Relaxed structures from a DFT study of interstitial O in amorphous In-Ga-Zn oxide (In:Ga:Zn = 2:3:1)

They can include metastable forms and reference structures, such as a clean host or a free molecule. Learned potentials proposed many of the starting structures, and made any amorphous part.

A periodic cell (Ga36In24O102Zn12), relaxed in r2SCAN:
174
Lattice="12.9499 0 0 0 12.9499 0 0 0 12.9499" pbc="T T T"
In 11.607 3.029 0.148
O 0.297 6.677 0.212
O 8.123 6.478 0.26
Ga 12.773 12.676 0.298
O 0.257 1.594 0.351
Zn 10.262 10.551 0.369
O 4.804 0.833 0.529
Zn 9.917 5.974 0.635
O 6.421 8.897 0.572
O 6.733 11.519 0.92
O 1.545 11.976 0.913
In 6.696 5.261 1.259
O 2.479 2.515 1.374
O 3.082 5.563 1.451
In 2.955 0.395 1.578
O 10.182 2.14 1.563
In 12.473 8.324 1.556
Ga 8.418 2.571 1.672
O 5.469 3.473 1.703
O 12.614 4.061 1.687
O 1.85 8.489 1.787
In 1.065 5.562 1.943
O 9.433 12.431 1.863
O 10.6 7.116 1.974
Ga 7.655 12.593 2.026
In 3.932 7.741 2.078
Ga 6.652 9.882 2.127
O 12.155 12.586 2.1
O 10.053 9.854 2.163
O 8.305 4.317 2.276
O 7.311 1.34 2.521
O 5.684 6.537 2.532
In 0.651 2.385 2.582
Ga 10.754 0.739 2.673
Zn 5.418 1.351 2.664
In 3.667 3.961 2.712
O 4.934 9.576 2.745
O 4.401 12.539 2.858
Ga 9.627 8.344 3.107
O 7.776 8.492 3.056
O 0.175 6.913 3.192
In 0.641 11.68 3.213
O 1.699 0.645 3.34
O 12.817 9.629 3.259
O 7.524 11.24 3.398
Ga 9.527 11.213 3.352
Zn 11.471 6.054 3.547
O 11.984 1.832 3.7
O 1.625 4.075 3.662
Ga 1.563 8.691 3.75
Ga 4.08 10.927 3.673
Ga 6.783 7.15 3.855
O 4.306 2.216 3.983
O 3.12 7.696 4.029
Ga 8.501 4.284 4.137
O 2.28 10.605 4.06
O 10.14 12.768 4.232
O 9.245 2.521 4.5
O 4.403 4.82 4.542
O 10.321 4.926 4.587
O 8.093 6.079 4.611
O 10.649 7.611 4.571
O 9.888 10.03 4.727
Zn 2.785 1.292 4.815
O 7.002 3.457 4.985
In 11.187 3.025 5.146
Ga 5.203 3.322 5.208
In 11.88 9.353 5.192
Zn 6.824 11.697 5.232
O 5.837 7.64 5.328
O 4.961 11.06 5.276
O 12.609 11.648 5.286
Ga 1.411 4.323 5.535
In 3.967 6.562 5.537
O 0.87 8.711 5.609
Ga 7.945 1.976 5.71
Ga 9.615 6.518 5.712
O 6.8 0.571 5.832
Ga 11.089 12.732 5.78
O 2.342 2.861 6.116
O 12.561 4.329 6.069
O 1.953 5.994 6.084
O 2.586 0.239 6.401
In 1.4 11.506 6.449
O 11.313 1.443 6.535
Ga 9.426 10.028 6.527
O 7.574 10.284 6.505
O 8.785 8.037 6.604
Ga 6.906 8.351 6.645
Ga 1.129 7.439 6.901
Ga 4.372 10.619 6.923
O 5.177 2.782 6.957
O 10.022 11.849 7.022
O 11.14 9.513 7.185
O 8.613 2.526 7.378
O 10.03 5.842 7.419
O 2.689 10.224 7.388
Zn 5.588 0.808 7.472
O 4.385 5.934 7.528
O 5.426 9.198 7.534
Ga 2.431 1.746 7.59
O 12.397 7.025 7.597
Ga 12.067 5.145 7.704
O 5.264 11.847 8.012
Ga 4.892 4.22 8.107
O 6.985 7.255 8.226
Zn 6.748 10.619 8.267
O 0.469 11.724 8.296
In 10.394 1.9 8.362
Ga 8.822 6.981 8.441
O 2.256 7.701 8.354
In 11.456 11.213 8.483
O 0.743 4.867 8.632
O 0.922 1.74 8.671
O 3.763 1.107 8.774
O 7.055 0.869 8.868
Ga 7.449 2.676 8.882
O 11.352 3.738 8.874
In 4.978 7.662 8.899
O 3.336 3.718 8.997
O 6.499 4.233 8.984
In 2.543 5.725 9.115
Ga 11.718 7.853 9.136
O 9.877 8.327 9.315
O 11.144 0.291 9.393
In 2.141 9.586 9.438
Zn 0.342 3.282 9.628
O 12.775 9.279 9.606
O 8.007 10.871 9.626
Zn 4.311 12.319 9.682
In 1.144 0.056 9.87
O 8.873 2.955 10.048
O 8.642 5.955 10.015
O 4.131 9.145 10.052
O 4.532 6.05 10.175
O 2.652 11.569 10.202
Ga 7.361 12.584 10.194
Ga 3.705 2.355 10.276
In 10.224 4.738 10.363
O 11.792 6.343 10.356
Ga 9.286 9.747 10.397
O 10.787 10.836 10.463
In 6.661 5.718 10.563
O 5.466 2.187 10.742
O 6.589 7.855 11.047
O 5.781 12.127 10.991
O 1.937 6.257 11.102
Ga 10.6 12.865 11.115
O 2.259 1.424 11.164
O 8.692 0.208 11.284
Ga 12.624 10.102 11.33
Ga 0.204 5.767 11.511
O 0.251 11.942 11.459
O 10.722 1.856 11.62
O 0.346 3.836 11.611
O 1.504 9.464 11.569
Ga 8.891 2.031 11.652
In 4.978 9.099 11.928
O 3.35 3.583 11.967
In 3.725 5.634 12.176
O 9.025 9.361 12.154
Zn 2.318 11.15 12.193
O 5.814 4.969 12.341
O 10.476 4.645 12.408
Ga 1.752 2.649 12.477
Ga 7.726 8.112 12.508
In 5.433 2.771 12.664
Zn 1.858 7.993 12.716
O 4.123 10.817 12.816
Ga 5.371 12.144 12.793
O 11.012 12.247 12.752
O 7.713 2.625 12.898
O 3.823 7.639 12.897
O 11.922 9.492 12.901

A periodic cell (Ga36In24O103Zn12), relaxed in r2SCAN:
175
Lattice="12.9499 0 0 0 12.9499 0 0 0 12.9499" pbc="T T T"
In 11.559 3.03 0.171
O 8.116 6.473 0.209
O 0.333 6.657 0.183
O 4.649 0.745 0.269
Zn 10.25 10.528 0.302
Ga 12.777 12.678 0.305
O 0.219 1.604 0.372
O 6.435 8.869 0.5
Zn 9.906 5.989 0.61
O 6.711 11.499 0.822
O 1.589 12.037 0.959
In 6.681 5.318 1.24
O 2.493 2.515 1.375
O 3.086 5.524 1.447
In 12.486 8.303 1.516
In 3.093 0.429 1.65
O 10.116 2.165 1.561
Ga 8.33 2.56 1.689
O 5.477 3.615 1.743
O 12.609 4.054 1.688
O 1.856 8.477 1.765
O 9.366 12.491 1.821
In 1.077 5.536 1.932
O 10.593 7.143 1.935
Ga 7.575 12.624 1.923
Ga 6.647 9.869 2.047
In 3.906 7.692 2.067
O 9.991 9.891 2.099
O 12.128 12.584 2.088
O 8.281 4.328 2.243
O 7.143 1.339 2.458
O 5.673 6.569 2.534
Ga 10.719 0.756 2.637
In 0.655 2.368 2.57
O 4.931 9.546 2.672
In 3.697 3.935 2.754
O 4.504 12.502 2.928
O 7.762 8.51 3.021
Ga 9.617 8.381 3.068
O 0.171 6.902 3.156
O 12.815 9.643 3.198
In 0.673 11.694 3.152
O 7.474 11.256 3.318
Ga 9.473 11.252 3.284
O 1.741 0.658 3.353
Zn 11.452 6.071 3.515
Zn 5.679 0.92 3.721
O 11.969 1.831 3.668
O 1.635 4.051 3.662
Ga 1.553 8.696 3.723
Ga 4.086 10.852 3.651
Ga 6.764 7.191 3.85
O 3.115 7.718 4.032
O 2.283 10.597 4.019
O 4.314 2.232 4.106
Ga 8.467 4.319 4.102
O 10.104 12.788 4.195
O 9.209 2.539 4.415
O 10.643 7.636 4.525
O 4.371 4.864 4.583
O 10.293 4.945 4.555
O 8.07 6.106 4.586
O 9.863 10.063 4.658
Zn 2.707 1.376 4.866
O 6.971 3.48 4.977
In 11.153 3.041 5.094
In 11.867 9.403 5.123
Zn 6.829 11.6 5.194
O 12.619 11.679 5.239
Ga 5.175 3.41 5.307
O 5.824 7.681 5.328
O 4.962 10.99 5.255
O 6.691 0.606 5.479
Ga 1.391 4.351 5.521
Ga 7.929 1.987 5.634
In 3.947 6.612 5.574
O 0.835 8.718 5.56
Ga 9.597 6.554 5.679
Ga 11.085 12.749 5.726
O 12.536 4.341 6.025
O 1.923 6.018 6.075
O 2.321 2.91 6.153
O 2.585 0.287 6.443
In 1.387 11.559 6.444
O 11.307 1.462 6.488
O 8.793 8.092 6.518
Ga 9.427 10.031 6.471
O 7.571 10.319 6.489
Ga 6.918 8.39 6.623
Ga 1.064 7.461 6.863
Ga 4.35 10.586 6.904
O 5.193 2.792 7.033
O 10.007 11.877 6.971
O 11.15 9.553 7.119
O 8.613 2.455 7.292
O 9.982 5.838 7.38
O 2.658 10.24 7.362
Zn 5.474 0.868 7.564
Ga 2.423 1.805 7.63
O 4.35 5.957 7.556
O 12.346 7.014 7.569
O 5.421 9.204 7.56
Ga 12.065 5.132 7.671
O 5.237 11.873 7.942
Ga 4.975 4.26 8.245
O 7.059 7.366 8.209
In 10.388 1.892 8.324
O 2.151 7.711 8.33
Zn 6.713 10.623 8.255
O 0.43 11.743 8.273
Ga 8.836 6.946 8.446
In 11.42 11.228 8.444
O 6.783 4.555 8.546
O 0.741 4.852 8.594
O 0.904 1.747 8.681
O 7.053 0.886 8.783
O 3.733 1.107 8.835
Ga 7.441 2.773 8.778
O 11.348 3.737 8.837
O 3.325 3.693 8.984
In 2.548 5.738 9.02
In 5.109 7.626 8.974
Ga 11.738 7.829 9.142
O 9.905 8.317 9.265
O 11.15 0.305 9.388
In 2.127 9.556 9.422
O 8.048 10.879 9.538
Zn 0.325 3.293 9.629
O 12.774 9.273 9.591
Zn 4.275 12.254 9.642
In 1.095 0.035 9.857
O 8.889 2.96 9.974
O 4.097 9.062 10.041
O 5.944 3.081 10.066
O 4.59 5.908 10.113
O 8.684 5.992 10.075
Ga 7.373 12.588 10.092
O 2.616 11.545 10.172
Ga 3.557 2.355 10.306
O 11.821 6.324 10.35
Ga 9.303 9.743 10.33
In 10.247 4.724 10.351
O 10.793 10.843 10.435
In 6.711 5.534 10.535
O 5.376 1.965 10.87
O 5.797 12.063 10.876
O 1.983 6.204 11.047
O 6.524 7.757 10.99
Ga 10.575 12.887 11.106
O 8.667 0.223 11.223
O 2.155 1.41 11.168
Ga 12.623 10.088 11.313
Ga 0.247 5.748 11.487
O 0.283 11.916 11.496
O 10.681 1.87 11.622
Ga 8.847 2.05 11.601
O 0.353 3.825 11.613
O 1.5 9.448 11.568
In 4.95 9.044 11.916
O 3.376 3.502 11.951
In 3.755 5.577 12.127
O 9.006 9.337 12.072
Zn 2.287 11.156 12.209
O 5.822 4.892 12.327
O 10.462 4.645 12.398
Ga 7.713 8.077 12.401
Ga 1.718 2.622 12.511
Zn 1.876 7.968 12.691
Ga 5.351 12.088 12.673
O 11.01 12.24 12.726
O 4.104 10.766 12.756
O 7.658 2.568 12.878
In 5.399 2.713 12.851
O 3.821 7.571 12.876
O 11.899 9.459 12.865

A periodic cell (Ga36In24O103Zn12), relaxed in HSE06:
175
Lattice="12.9499 0 0 0 12.9499 0 0 0 12.9499" pbc="T T T"
In 11.557 3.028 0.174
O 8.106 6.47 0.219
O 0.344 6.648 0.179
O 4.646 0.736 0.277
Zn 10.272 10.489 0.279
Ga 12.787 12.675 0.302
O 0.213 1.6 0.359
O 6.45 8.889 0.479
Zn 9.906 6.011 0.586
O 6.705 11.505 0.833
O 1.6 12.046 0.953
In 6.672 5.308 1.242
O 2.489 2.497 1.376
O 3.077 5.518 1.466
In 12.506 8.294 1.522
O 10.116 2.18 1.568
In 3.091 0.426 1.655
Ga 8.327 2.557 1.689
O 5.45 3.622 1.732
O 12.648 4.032 1.657
O 1.858 8.457 1.77
O 9.37 12.513 1.823
In 1.076 5.53 1.927
O 10.595 7.163 1.921
Ga 7.582 12.622 1.925
Ga 6.649 9.867 2.039
In 3.905 7.677 2.078
O 9.975 9.904 2.085
O 12.147 12.592 2.087
O 8.25 4.314 2.257
O 7.141 1.335 2.447
O 5.686 6.577 2.524
Ga 10.731 0.762 2.628
In 0.661 2.361 2.564
O 4.935 9.543 2.661
In 3.687 3.933 2.76
O 4.491 12.507 2.935
O 7.765 8.515 3.017
O 0.159 6.883 3.134
Ga 9.619 8.397 3.057
O 12.817 9.642 3.2
In 0.673 11.696 3.163
O 7.485 11.261 3.314
Ga 9.482 11.264 3.271
O 1.736 0.657 3.353
Zn 11.429 6.089 3.507
Ga 4.09 10.848 3.64
Zn 5.677 0.932 3.715
O 11.968 1.856 3.653
O 1.634 4.034 3.666
Ga 1.569 8.712 3.722
Ga 6.77 7.197 3.846
O 3.123 7.717 4.037
O 2.288 10.582 3.964
O 4.311 2.238 4.116
Ga 8.465 4.319 4.109
O 10.134 12.788 4.18
O 9.206 2.551 4.444
O 10.63 7.647 4.517
O 4.367 4.86 4.583
O 10.292 4.946 4.55
O 8.069 6.106 4.578
O 9.888 10.077 4.641
Zn 2.697 1.381 4.87
O 6.97 3.486 4.99
In 11.153 3.045 5.083
In 11.874 9.399 5.121
Zn 6.816 11.604 5.188
Ga 5.176 3.413 5.309
O 5.829 7.668 5.329
O 4.947 10.982 5.253
O 12.64 11.69 5.254
O 6.697 0.614 5.47
Ga 1.389 4.346 5.521
O 0.826 8.694 5.545
In 3.95 6.602 5.568
Ga 7.921 1.997 5.651
Ga 9.583 6.567 5.673
Ga 11.089 12.754 5.718
O 12.533 4.331 6.027
O 1.927 6.011 6.069
O 2.302 2.904 6.167
Ga 9.428 10.03 6.443
O 2.561 0.293 6.451
O 11.296 1.47 6.479
O 8.783 8.114 6.485
O 7.572 10.328 6.482
In 1.358 11.592 6.508
Ga 6.917 8.402 6.615
Ga 1.062 7.449 6.856
Ga 4.34 10.585 6.905
O 10.007 11.879 6.949
O 5.187 2.812 7.038
O 11.151 9.577 7.106
O 8.601 2.446 7.313
O 9.961 5.858 7.369
O 2.643 10.26 7.369
Zn 5.467 0.884 7.592
Ga 2.409 1.8 7.636
O 4.35 5.97 7.555
O 12.349 7.002 7.577
O 5.417 9.208 7.556
Ga 12.083 5.124 7.673
O 5.228 11.875 7.938
Ga 4.977 4.277 8.249
O 7.072 7.394 8.207
Zn 6.717 10.638 8.237
In 10.384 1.905 8.309
O 2.142 7.704 8.325
O 0.385 11.774 8.304
In 11.384 11.253 8.44
Ga 8.833 6.935 8.455
O 6.779 4.559 8.564
O 0.754 4.845 8.591
O 0.912 1.731 8.712
O 7.045 0.896 8.805
O 3.727 1.12 8.839
Ga 7.44 2.784 8.8
O 11.337 3.746 8.835
O 3.338 3.715 9.004
In 2.549 5.745 9.025
In 5.128 7.621 8.967
Ga 11.746 7.819 9.15
O 9.913 8.304 9.259
O 11.067 0.31 9.385
In 2.144 9.529 9.434
O 8.038 10.878 9.545
Zn 0.325 3.294 9.629
O 12.794 9.246 9.607
Zn 4.279 12.258 9.645
In 1.122 0.024 9.88
O 8.887 2.973 9.993
O 4.104 9.028 10.045
O 5.945 3.077 10.09
O 4.598 5.915 10.11
O 8.679 5.978 10.077
Ga 7.377 12.589 10.1
O 2.621 11.527 10.157
Ga 3.551 2.37 10.311
O 11.832 6.31 10.348
Ga 9.307 9.737 10.313
In 10.247 4.728 10.356
O 10.798 10.829 10.417
In 6.707 5.527 10.544
O 5.37 2.006 10.871
O 5.798 12.088 10.882
O 1.991 6.188 11.048
O 6.522 7.739 10.996
Ga 10.557 12.899 11.119
O 8.655 0.227 11.24
O 2.169 1.412 11.174
Ga 12.641 10.079 11.309
Ga 0.254 5.737 11.491
O 0.296 11.906 11.497
O 10.665 1.864 11.649
Ga 8.836 2.053 11.606
O 0.362 3.819 11.607
O 1.518 9.438 11.569
In 4.948 9.015 11.919
O 3.37 3.505 11.966
O 9.017 9.307 12.047
In 3.763 5.569 12.119
Zn 2.297 11.14 12.216
O 5.821 4.891 12.33
O 10.493 4.655 12.393
Ga 7.714 8.068 12.395
Ga 1.714 2.617 12.515
Zn 1.885 7.954 12.695
O 4.123 10.751 12.728
Ga 5.354 12.083 12.675
O 11.027 12.214 12.712
O 7.651 2.569 12.885
In 5.387 2.702 12.863
O 3.831 7.548 12.889
O 11.929 9.436 12.861

A periodic cell (Ga36In24O103Zn12, charge -1, net moment 1 μB), relaxed in r2SCAN:
175
Lattice="12.9499 0 0 0 12.9499 0 0 0 12.9499" pbc="T T T"
In 11.567 3.03 0.151
O 8.132 6.485 0.243
O 0.333 6.656 0.165
Zn 10.242 10.52 0.288
Ga 12.784 12.68 0.298
O 0.222 1.605 0.35
O 4.733 0.696 0.468
O 6.439 8.857 0.487
Zn 9.923 6 0.606
O 6.728 11.474 0.839
O 1.587 12.038 0.972
In 6.689 5.299 1.222
O 2.491 2.505 1.363
O 3.089 5.529 1.438
In 12.502 8.307 1.507
O 10.129 2.169 1.557
In 3.097 0.411 1.7
Ga 8.34 2.557 1.699
O 5.477 3.601 1.701
O 12.604 4.054 1.677
O 1.851 8.466 1.754
O 9.362 12.499 1.82
In 1.078 5.533 1.913
O 10.608 7.155 1.932
Ga 7.566 12.621 1.938
Ga 6.66 9.855 2.036
In 3.913 7.681 2.057
O 9.973 9.899 2.089
O 12.136 12.588 2.086
O 8.283 4.323 2.253
O 7.166 1.339 2.488
O 5.685 6.559 2.521
Ga 10.726 0.756 2.628
In 0.655 2.368 2.551
In 3.708 3.927 2.724
O 4.949 9.527 2.679
O 7.77 8.508 3.025
O 4.486 12.486 3.013
O 0.176 6.894 3.146
Ga 9.626 8.387 3.065
O 12.807 9.646 3.197
In 0.678 11.691 3.159
O 7.48 11.256 3.335
Ga 9.47 11.259 3.282
O 1.731 0.666 3.375
Zn 11.456 6.077 3.515
O 1.631 4.059 3.639
Zn 5.673 0.923 3.723
O 11.972 1.839 3.665
Ga 1.558 8.691 3.715
Ga 4.095 10.816 3.676
Ga 6.764 7.186 3.843
O 3.121 7.706 4.022
O 2.287 10.566 3.98
O 4.303 2.238 4.088
Ga 8.46 4.317 4.109
O 10.118 12.792 4.186
O 9.207 2.545 4.434
O 10.649 7.64 4.523
O 4.372 4.869 4.559
O 10.294 4.95 4.55
O 8.065 6.101 4.588
O 9.88 10.072 4.653
Zn 2.7 1.399 4.89
O 6.957 3.47 4.961
In 11.155 3.046 5.09
In 11.879 9.413 5.133
Zn 6.81 11.598 5.203
Ga 5.159 3.414 5.299
O 5.826 7.678 5.324
O 4.959 10.944 5.285
O 12.639 11.7 5.263
O 6.685 0.598 5.478
Ga 1.381 4.37 5.492
O 0.829 8.691 5.539
Ga 7.911 1.985 5.638
In 3.951 6.605 5.575
Ga 9.592 6.562 5.675
Ga 11.085 12.76 5.722
O 12.53 4.354 6.022
O 2.313 2.947 6.136
O 1.922 6.021 6.076
O 2.616 0.359 6.49
O 11.297 1.471 6.49
O 8.789 8.104 6.482
Ga 9.423 10.029 6.463
O 7.566 10.322 6.496
In 1.382 11.679 6.516
Ga 6.913 8.409 6.615
Ga 1.06 7.462 6.862
Ga 4.33 10.589 6.94
O 5.164 2.775 7.012
O 9.999 11.881 6.951
O 11.149 9.568 7.126
O 8.576 2.442 7.301
O 9.974 5.845 7.379
O 2.621 10.273 7.364
Zn 5.452 0.862 7.59
O 4.345 5.945 7.553
O 12.336 7.018 7.561
O 5.403 9.199 7.568
Ga 2.485 1.955 7.696
Ga 12.054 5.134 7.675
O 5.239 11.861 7.972
O 7.078 7.434 8.221
In 10.345 1.902 8.315
Ga 5.006 4.236 8.259
O 6.866 4.647 8.329
O 2.146 7.711 8.324
Zn 6.711 10.612 8.274
O 0.409 11.769 8.329
In 11.394 11.255 8.449
Ga 8.822 6.926 8.459
O 0.716 4.866 8.615
O 0.907 1.753 8.668
O 7.03 0.903 8.816
O 3.759 1.092 8.84
Ga 7.377 2.82 8.775
O 11.323 3.736 8.835
O 3.264 3.63 8.906
In 2.554 5.72 8.993
In 5.126 7.62 8.992
Ga 11.734 7.833 9.136
O 9.901 8.307 9.258
O 11.057 0.303 9.377
In 2.124 9.556 9.423
O 8.085 10.904 9.509
Zn 0.332 3.283 9.63
O 12.778 9.266 9.593
Zn 4.317 12.289 9.707
In 1.169 0.065 9.87
O 5.837 3.293 9.892
O 8.823 2.999 9.99
O 4.079 9.04 10.046
O 4.565 5.889 10.085
O 8.658 5.99 10.093
Ga 7.346 12.594 10.113
O 2.647 11.54 10.185
Ga 3.734 2.351 10.316
O 11.81 6.328 10.346
Ga 9.301 9.741 10.318
In 10.232 4.727 10.354
O 10.8 10.834 10.442
In 6.684 5.418 10.459
O 5.838 11.883 10.908
O 1.986 6.209 11.03
O 6.492 7.73 10.979
O 2.209 1.429 11.149
O 5.271 1.586 11.072
Ga 10.549 12.901 11.114
O 8.64 0.225 11.252
Ga 12.621 10.104 11.306
Ga 0.252 5.747 11.463
O 0.294 11.931 11.492
O 10.658 1.885 11.603
Ga 8.82 2.058 11.593
O 0.355 3.825 11.605
O 1.495 9.457 11.572
O 3.398 3.525 11.934
In 4.957 9.067 11.908
In 3.774 5.586 12.114
O 8.995 9.316 12.054
Zn 2.292 11.155 12.22
O 5.838 4.9 12.309
O 10.473 4.654 12.396
Ga 7.697 8.045 12.37
Ga 1.752 2.62 12.481
Zn 1.882 7.959 12.668
Ga 5.356 12.086 12.695
O 11.009 12.242 12.723
In 5.419 2.677 12.805
O 4.099 10.765 12.789
O 7.674 2.593 12.895
O 3.825 7.579 12.866
O 11.9 9.467 12.862

A periodic cell (Ga36In24O103Zn12, charge -1, net moment 1 μB), relaxed in HSE06:
175
Lattice="12.9499 0 0 0 12.9499 0 0 0 12.9499" pbc="T T T"
In 11.565 3.029 0.16
O 0.345 6.646 0.164
O 0.215 1.601 0.343
O 8.116 6.479 0.252
Zn 10.263 10.479 0.262
Ga 12.792 12.675 0.297
O 4.708 0.686 0.446
O 6.45 8.874 0.466
Zn 9.915 6.018 0.586
O 6.718 11.48 0.846
O 1.596 12.043 0.969
In 6.677 5.292 1.232
O 2.486 2.489 1.369
O 3.081 5.522 1.464
In 12.516 8.297 1.513
O 10.128 2.182 1.565
In 3.093 0.408 1.7
Ga 8.338 2.555 1.693
O 5.451 3.605 1.7
O 12.642 4.035 1.653
O 1.852 8.447 1.762
O 9.366 12.522 1.821
In 1.078 5.527 1.913
O 10.607 7.173 1.919
Ga 7.574 12.618 1.934
Ga 6.657 9.854 2.026
In 3.908 7.666 2.072
O 9.958 9.911 2.073
O 12.152 12.594 2.084
O 8.255 4.31 2.264
O 7.158 1.335 2.46
O 5.693 6.569 2.516
Ga 10.737 0.764 2.621
In 0.662 2.362 2.551
In 3.698 3.924 2.739
O 4.948 9.526 2.666
O 7.77 8.514 3.018
O 4.477 12.492 3.01
O 0.164 6.878 3.126
Ga 9.626 8.404 3.055
O 12.81 9.645 3.198
In 0.678 11.692 3.167
O 7.49 11.261 3.327
Ga 9.479 11.271 3.266
O 1.728 0.662 3.375
Zn 11.433 6.094 3.51
O 1.631 4.042 3.647
Zn 5.674 0.938 3.712
O 11.972 1.862 3.651
Ga 1.57 8.702 3.715
Ga 4.097 10.817 3.663
Ga 6.768 7.195 3.841
O 2.291 10.556 3.935
O 3.126 7.705 4.031
O 4.303 2.245 4.104
Ga 8.461 4.319 4.114
O 10.145 12.792 4.173
O 9.206 2.555 4.454
O 10.636 7.651 4.514
O 4.368 4.864 4.568
O 10.293 4.951 4.551
O 8.066 6.103 4.573
O 9.906 10.088 4.632
Zn 2.693 1.399 4.895
O 6.958 3.478 4.972
In 11.154 3.051 5.08
In 11.884 9.41 5.13
Zn 6.801 11.607 5.194
Ga 5.164 3.416 5.31
O 5.829 7.669 5.325
O 4.946 10.943 5.279
O 12.66 11.71 5.273
O 6.7 0.609 5.454
Ga 1.385 4.361 5.495
O 0.818 8.667 5.528
Ga 7.908 1.997 5.649
In 3.955 6.597 5.575
Ga 9.569 6.584 5.672
Ga 11.093 12.763 5.714
O 12.534 4.337 6.025
O 1.925 6.014 6.07
O 2.307 2.942 6.153
O 8.766 8.143 6.417
Ga 9.421 10.03 6.43
O 2.592 0.363 6.499
O 11.288 1.478 6.48
O 7.567 10.345 6.492
Ga 6.91 8.429 6.604
In 1.36 11.702 6.567
Ga 1.054 7.447 6.855
Ga 4.325 10.591 6.938
O 10.006 11.883 6.931
O 5.174 2.796 7.028
O 11.144 9.584 7.111
O 8.574 2.439 7.314
O 9.933 5.874 7.369
O 2.612 10.293 7.372
Zn 5.446 0.884 7.636
O 4.346 5.959 7.558
O 12.336 6.994 7.569
O 5.4 9.204 7.565
Ga 2.473 1.944 7.702
Ga 12.09 5.115 7.679
O 5.231 11.866 7.966
O 7.098 7.476 8.218
In 10.348 1.913 8.3
Ga 5.015 4.25 8.28
O 2.131 7.702 8.319
Zn 6.715 10.629 8.26
O 0.366 11.796 8.35
O 6.867 4.666 8.352
In 11.363 11.271 8.443
Ga 8.808 6.899 8.484
O 0.742 4.852 8.613
O 0.914 1.739 8.694
O 7.035 0.919 8.833
O 3.75 1.1 8.849
Ga 7.391 2.842 8.786
O 11.319 3.747 8.83
O 3.28 3.643 8.927
In 2.563 5.727 8.998
In 5.152 7.611 8.986
Ga 11.736 7.818 9.141
O 9.902 8.287 9.253
O 10.991 0.307 9.377
In 2.14 9.529 9.431
O 8.073 10.902 9.525
Zn 0.34 3.281 9.638
O 12.795 9.235 9.603
Zn 4.311 12.281 9.701
In 1.18 0.052 9.888
O 5.863 3.299 9.915
O 8.839 3.007 9.998
O 4.086 9.003 10.047
O 4.577 5.889 10.083
O 8.653 5.968 10.112
Ga 7.354 12.601 10.118
O 2.643 11.522 10.166
Ga 3.71 2.363 10.327
O 11.823 6.31 10.343
Ga 9.304 9.731 10.301
In 10.242 4.728 10.361
O 10.807 10.813 10.421
In 6.679 5.405 10.482
O 5.835 11.93 10.907
O 1.994 6.192 11.03
O 6.489 7.71 10.983
O 5.27 1.651 11.065
Ga 10.536 12.918 11.127
O 2.205 1.431 11.156
O 8.633 0.236 11.266
Ga 12.635 10.091 11.297
Ga 0.261 5.737 11.469
O 0.306 11.917 11.495
O 10.648 1.881 11.631
Ga 8.812 2.066 11.595
O 0.359 3.821 11.605
O 1.51 9.443 11.567
In 4.95 9.029 11.911
O 3.381 3.529 11.951
O 9.005 9.283 12.029
In 3.776 5.577 12.108
Zn 2.295 11.139 12.224
O 5.827 4.903 12.325
O 10.502 4.663 12.394
Ga 7.696 8.035 12.365
Ga 1.744 2.615 12.491
Zn 1.887 7.948 12.674
Ga 5.353 12.077 12.694
O 11.025 12.214 12.705
In 5.405 2.672 12.825
O 4.113 10.745 12.754
O 7.671 2.602 12.895
O 3.829 7.554 12.882
O 11.929 9.442 12.856
